Relaxed structures from a DFT study of gaseous FeI2(CO)3; name: tricarbonyldiiodoiron

They can include metastable forms and fragments. An ion may have rearranged or come apart. Learned potentials proposed many of the starting structures.

The neutral form of FeI2(CO)3 (3 C, 1 Fe, 2 I and 3 O atoms, triplet), relaxed in ωB97X-D3(BJ):
9
pbc="F F F"
Fe 0.072 -0.353 -0.021
I 1.733 -0.717 1.843
I -1.362 -1.104 -1.956
C -0.344 1.686 0.103
O -0.57 2.783 0.166
C -1.298 -0.872 1.15
O -2.113 -1.208 1.85
C 1.508 -0.154 -1.211
O 2.374 -0.06 -1.925

The cation of FeI2(CO)3 (3 C, 1 Fe, 2 I and 3 O atoms, charge +1, doublet), relaxed in ωB97X-D3(BJ):
9
pbc="F F F"
Fe -0.229 0.141 0.112
I -2.646 0.785 -0.141
I -0.914 1.145 2.328
C 1.516 -0.114 0.729
O 2.557 -0.256 1.124
C 0.385 1.236 -1.469
O 0.671 1.869 -2.343
C -0.548 -1.86 -0.118
O -0.791 -2.945 -0.222

The anion of FeI2(CO)3 (3 C, 1 Fe, 2 I and 3 O atoms, charge -1, doublet), relaxed in ωB97X-D3(BJ):
9
pbc="F F F"
Fe 0.032 -0.217 -0.01
I 1.609 -1.302 1.759
I -1.169 -1.601 -1.864
C -0.232 1.544 0.06
O -0.399 2.679 0.106
C -1.381 -0.525 1.105
O -2.262 -0.701 1.803
C 1.458 -0.01 -1.13
O 2.343 0.133 -1.829
